Relaxed structures from a DFT study of these cases:
- Hf in place of one Si atom in the top plane of the Co/Si-terminated CoSi(100) surface
- Hf in place of one Si atom 0.6 Å below the Co/Si-terminated CoSi(100) surface
- Hf in place of one Si atom 3.0 Å below the Co/Si-terminated CoSi(100) surface
- Hf in place of one Si atom 4.4 Å below the Co/Si-terminated CoSi(100) surface

They can include metastable forms, forms that only their symmetry keeps from distorting, and reference structures, such as a clean host or a free molecule. Many lattices were held, and may come from another functional. Learned potentials proposed many of the starting structures, and made any amorphous part.

A slab (40 Co, 1 Hf and 39 Si atoms), relaxed in rev-vdW-DF2 with the first 24 atoms held:
80
Lattice="8.833 0 0 0 8.833 0 0 0 23.3" pbc="T T F"
Co 3.776 1.568 5.5
Co 8.193 1.568 5.5
Co 3.776 5.985 5.5
Co 8.193 5.985 5.5
Si 2.903 3.722 5.555
Si 7.319 3.722 5.555
Si 2.903 8.139 5.555
Si 7.319 8.139 5.555
Si 1.514 1.514 6.374
Si 5.93 1.514 6.374
Co 0.64 3.776 6.428
Co 5.056 3.776 6.428
Si 1.514 5.93 6.374
Si 5.93 5.93 6.374
Co 0.64 8.193 6.428
Co 5.056 8.193 6.428
Co 2.848 2.848 7.708
Co 7.265 2.848 7.708
Co 2.848 7.265 7.708
Co 7.265 7.265 7.708
Si 3.722 0.695 7.763
Si 8.139 0.695 7.763
Si 3.722 5.111 7.763
Si 8.139 5.111 7.763
Co 1.576 0.632 8.633
Co 5.993 0.632 8.631
Si 0.689 2.891 8.568
Si 5.104 2.892 8.566
Co 1.576 5.045 8.632
Co 5.994 5.046 8.632
Si 0.688 7.309 8.564
Si 5.104 7.309 8.565
Co 3.777 1.554 9.924
Co 8.197 1.554 9.922
Co 3.776 5.97 9.919
Co 8.196 5.969 9.919
Si 2.9 3.706 9.977
Si 7.325 3.708 9.974
Si 2.904 8.128 9.972
Si 7.321 8.127 9.972
Si 1.511 1.501 10.799
Si 5.932 1.504 10.784
Co 0.644 3.751 10.844
Co 5.057 3.761 10.83
Si 1.513 5.919 10.779
Si 5.929 5.919 10.783
Co 0.642 8.183 10.826
Co 5.06 8.176 10.824
Co 2.836 2.83 12.129
Co 7.262 2.836 12.118
Co 2.84 7.259 12.119
Co 7.25 7.253 12.118
Si 3.722 0.669 12.199
Si 8.15 0.676 12.204
Si 3.722 5.089 12.189
Si 8.137 5.078 12.195
Co 5.995 0.644 12.998
Si 5.122 2.894 12.989
Co 1.568 5.076 12.993
Co 5.986 5.063 13.011
Si 0.681 7.302 12.968
Si 5.105 7.32 12.995
Co 1.569 0.654 13.068
Si 0.716 2.877 13.054
Co 3.755 1.594 14.305
Co 8.142 1.565 14.333
Co 3.722 5.995 14.303
Co 8.11 5.988 14.3
Si 2.877 3.783 14.54
Si 2.859 8.137 14.541
Si 7.282 3.73 14.561
Si 7.269 8.161 14.551
Co 5.081 3.792 15.107
Co 0.625 3.875 15.087
Co 0.621 8.136 15.082
Co 5.065 8.222 15.101
Si 5.904 1.589 15.157
Si 1.469 6.012 15.158
Si 5.872 6.012 15.166
Hf 1.546 1.586 15.562

A slab (40 Co, 1 Hf and 39 Si atoms), relaxed in rev-vdW-DF2 with the first 24 atoms held:
80
Lattice="8.833 0 0 0 8.833 0 0 0 23.3" pbc="T T F"
Co 3.776 1.568 5.5
Co 8.193 1.568 5.5
Co 3.776 5.985 5.5
Co 8.193 5.985 5.5
Si 2.903 3.722 5.555
Si 7.319 3.722 5.555
Si 2.903 8.139 5.555
Si 7.319 8.139 5.555
Si 1.514 1.514 6.374
Si 5.93 1.514 6.374
Co 0.64 3.776 6.428
Co 5.056 3.776 6.428
Si 1.514 5.93 6.374
Si 5.93 5.93 6.374
Co 0.64 8.193 6.428
Co 5.056 8.193 6.428
Co 2.848 2.848 7.708
Co 7.265 2.848 7.708
Co 2.848 7.265 7.708
Co 7.265 7.265 7.708
Si 3.722 0.695 7.763
Si 8.139 0.695 7.763
Si 3.722 5.111 7.763
Si 8.139 5.111 7.763
Co 1.577 0.633 8.633
Co 5.991 0.635 8.63
Si 0.692 2.893 8.568
Si 5.103 2.894 8.567
Co 1.577 5.045 8.635
Co 5.991 5.047 8.633
Si 0.689 7.31 8.564
Si 5.103 7.306 8.564
Co 3.773 1.558 9.923
Co 8.198 1.558 9.918
Co 3.774 5.964 9.928
Co 8.195 5.972 9.915
Si 2.906 3.711 9.985
Si 7.323 3.711 9.972
Si 2.9 8.122 9.968
Si 7.321 8.128 9.964
Si 1.516 1.506 10.794
Si 5.925 1.508 10.784
Co 0.65 3.757 10.849
Co 5.057 3.76 10.84
Si 1.515 5.922 10.784
Si 5.923 5.919 10.785
Co 0.643 8.18 10.83
Co 5.057 8.176 10.814
Co 7.266 2.837 12.116
Co 2.831 7.257 12.117
Co 7.254 7.262 12.106
Si 3.717 0.657 12.172
Si 8.147 0.676 12.181
Co 2.858 2.837 12.152
Si 3.711 5.078 12.238
Si 8.135 5.104 12.166
Co 1.573 0.636 13.022
Co 5.999 0.649 13
Si 0.738 2.891 13.043
Si 5.106 2.896 13.032
Co 1.539 5.094 13.022
Co 5.983 5.078 13.008
Si 0.688 7.316 13.006
Si 5.114 7.336 12.98
Co 3.776 1.445 14.298
Co 8.148 1.545 14.297
Co 8.138 5.98 14.296
Co 3.758 6.076 14.318
Si 7.359 3.719 14.357
Si 7.298 8.148 14.513
Si 2.857 8.151 14.628
Hf 2.933 3.739 14.783
Co 0.638 8.169 15.13
Co 5.11 8.214 15.108
Si 5.923 1.556 15.197
Co 0.58 3.757 15.206
Co 5.305 3.812 15.187
Si 1.43 6.012 15.248
Si 5.92 6.059 15.17
Si 1.437 1.484 15.261

A slab (40 Co, 1 Hf and 39 Si atoms), relaxed in rev-vdW-DF2 with the first 24 atoms held:
80
Lattice="8.833 0 0 0 8.833 0 0 0 23.3" pbc="T T F"
Co 3.776 1.568 5.5
Co 8.193 1.568 5.5
Co 3.776 5.985 5.5
Co 8.193 5.985 5.5
Si 2.903 3.722 5.555
Si 7.319 3.722 5.555
Si 2.903 8.139 5.555
Si 7.319 8.139 5.555
Si 1.514 1.514 6.374
Si 5.93 1.514 6.374
Co 0.64 3.776 6.428
Co 5.056 3.776 6.428
Si 1.514 5.93 6.374
Si 5.93 5.93 6.374
Co 0.64 8.193 6.428
Co 5.056 8.193 6.428
Co 2.848 2.848 7.708
Co 7.265 2.848 7.708
Co 2.848 7.265 7.708
Co 7.265 7.265 7.708
Si 3.722 0.695 7.763
Si 8.139 0.695 7.763
Si 3.722 5.111 7.763
Si 8.139 5.111 7.763
Si 5.105 7.291 8.546
Co 1.576 0.642 8.641
Co 5.996 0.634 8.628
Si 0.687 2.896 8.573
Si 5.104 2.895 8.566
Co 1.573 5.049 8.632
Co 5.991 5.034 8.628
Si 0.694 7.316 8.574
Co 3.757 1.569 9.892
Co 8.192 1.56 9.931
Co 3.771 5.959 9.925
Co 8.195 5.964 9.917
Si 2.886 3.722 9.995
Si 7.304 3.703 9.987
Si 2.911 8.121 9.987
Si 7.354 8.129 9.962
Si 1.504 1.542 10.831
Si 5.93 1.498 10.786
Co 0.615 3.772 10.847
Si 1.488 5.911 10.795
Si 5.938 5.889 10.782
Co 5.138 8.104 10.755
Co 0.66 8.196 10.848
Co 5.039 3.747 10.862
Co 2.784 7.186 12.144
Co 7.265 7.256 12.111
Si 8.155 0.711 12.198
Co 7.226 2.863 12.158
Co 2.761 2.967 12.207
Si 3.695 5.094 12.237
Si 8.12 5.104 12.216
Hf 3.718 0.666 12.324
Co 6.098 0.684 13.035
Co 5.962 5.089 13.033
Si 0.646 7.338 13.045
Si 5.141 7.284 12.977
Si 0.627 2.948 13.076
Si 5.069 2.936 13.084
Co 1.505 5.103 13.082
Co 1.405 0.708 13.151
Co 8.084 6.024 14.344
Co 3.667 6.053 14.343
Co 8.068 1.631 14.393
Co 3.596 1.703 14.587
Si 7.259 3.791 14.576
Si 2.82 3.856 14.642
Si 7.25 8.183 14.579
Si 2.774 8.228 14.695
Co 4.995 8.289 15.014
Si 5.829 1.64 15.22
Co 0.603 3.843 15.206
Co 5.053 3.87 15.16
Si 1.407 6.051 15.23
Si 5.83 6.088 15.179
Co 0.578 8.226 15.202
Si 1.345 1.627 15.31

A slab (40 Co, 1 Hf and 39 Si atoms), relaxed in rev-vdW-DF2 with the first 24 atoms held:
80
Lattice="8.833 0 0 0 8.833 0 0 0 23.3" pbc="T T F"
Co 3.776 1.568 5.5
Co 8.193 1.568 5.5
Co 3.776 5.985 5.5
Co 8.193 5.985 5.5
Si 2.903 3.722 5.555
Si 7.319 3.722 5.555
Si 2.903 8.139 5.555
Si 7.319 8.139 5.555
Si 1.514 1.514 6.374
Si 5.93 1.514 6.374
Co 0.64 3.776 6.428
Co 5.056 3.776 6.428
Si 1.514 5.93 6.374
Si 5.93 5.93 6.374
Co 0.64 8.193 6.428
Co 5.056 8.193 6.428
Co 2.848 2.848 7.708
Co 7.265 2.848 7.708
Co 2.848 7.265 7.708
Co 7.265 7.265 7.708
Si 3.722 0.695 7.763
Si 8.139 0.695 7.763
Si 3.722 5.111 7.763
Si 8.139 5.111 7.763
Co 1.569 0.619 8.619
Co 5.983 0.591 8.553
Si 0.708 2.912 8.567
Si 5.093 2.895 8.571
Co 1.573 5.065 8.642
Co 5.996 5.051 8.65
Si 0.684 7.315 8.571
Si 5.099 7.291 8.561
Co 3.68 1.554 9.893
Co 8.29 1.576 9.923
Co 3.756 5.977 9.919
Co 8.202 5.993 9.949
Si 2.902 3.738 10
Si 7.373 3.761 10.021
Si 2.879 8.124 9.989
Si 7.323 8.132 9.971
Si 1.546 1.526 10.826
Si 1.528 5.955 10.815
Si 5.95 5.967 10.816
Co 5.009 8.093 10.835
Hf 5.979 1.554 10.865
Co 0.676 3.798 10.881
Co 5.061 3.871 10.862
Co 0.646 8.206 10.859
Si 3.746 0.677 12.24
Co 2.899 2.869 12.168
Si 3.75 5.146 12.244
Si 8.192 5.181 12.25
Co 2.856 7.285 12.176
Co 7.278 7.327 12.17
Si 8.197 0.729 12.298
Co 7.392 2.991 12.318
Co 1.607 0.699 13.069
Si 0.776 2.946 13.076
Si 5.156 2.974 13.093
Co 1.613 5.125 13.067
Co 6.03 5.135 13.085
Si 0.716 7.37 13.054
Si 5.139 7.353 13.071
Co 6.031 0.685 13.192
Co 3.768 1.605 14.376
Co 8.193 1.628 14.424
Co 3.764 6.026 14.375
Co 8.18 6.05 14.385
Si 2.944 3.781 14.575
Si 2.937 8.197 14.589
Si 7.353 3.812 14.655
Si 7.352 8.203 14.663
Si 1.528 1.638 15.241
Co 0.737 3.85 15.178
Co 5.131 3.843 15.199
Si 1.515 6.063 15.222
Co 5.122 8.238 15.22
Co 0.729 8.259 15.175
Si 5.914 1.649 15.302
Si 5.923 6.052 15.251
